Relaxed surfaces of CdSrO2 (R-3m)

Miller indices refer to the conventional cell with roughly a = 3.5 Å, c = 16.8 Å. A slab's termination, or an adsorbate's site, needn't be the most stable one. Unless it was free, the lattice is the bulk crystal's, which may come from another functional.

A (10-14) slab (6 Cd, 12 O and 6 Sr atoms), relaxed in r2SCAN:
24
Lattice="3.5195 0 0 0 6.8686 0 0 0 27.7838" pbc="T T F"
Sr 1.76 1.619 7.63
O 0 3.445 7.724
O 0 6.698 7.794
Cd 1.76 5.104 7.866
O 1.76 1.64 10.147
Cd 0 0.018 10.179
Sr 0 3.411 10.187
O 1.76 5.219 10.196
O 0 0.175 12.606
Cd 1.76 1.807 12.661
O 0 3.441 12.708
Sr 1.76 5.24 12.656
Sr 0 0.171 15.128
O 1.76 1.969 15.075
Cd 0 3.604 15.122
O 1.76 5.235 15.178
O 0 0.191 17.587
Sr 1.76 1.999 17.596
O 0 3.77 17.637
Cd 1.76 5.392 17.604
Cd 0 0.307 19.918
O 1.76 5.581 19.99
O 1.76 1.966 20.06
Sr 0 3.791 20.154
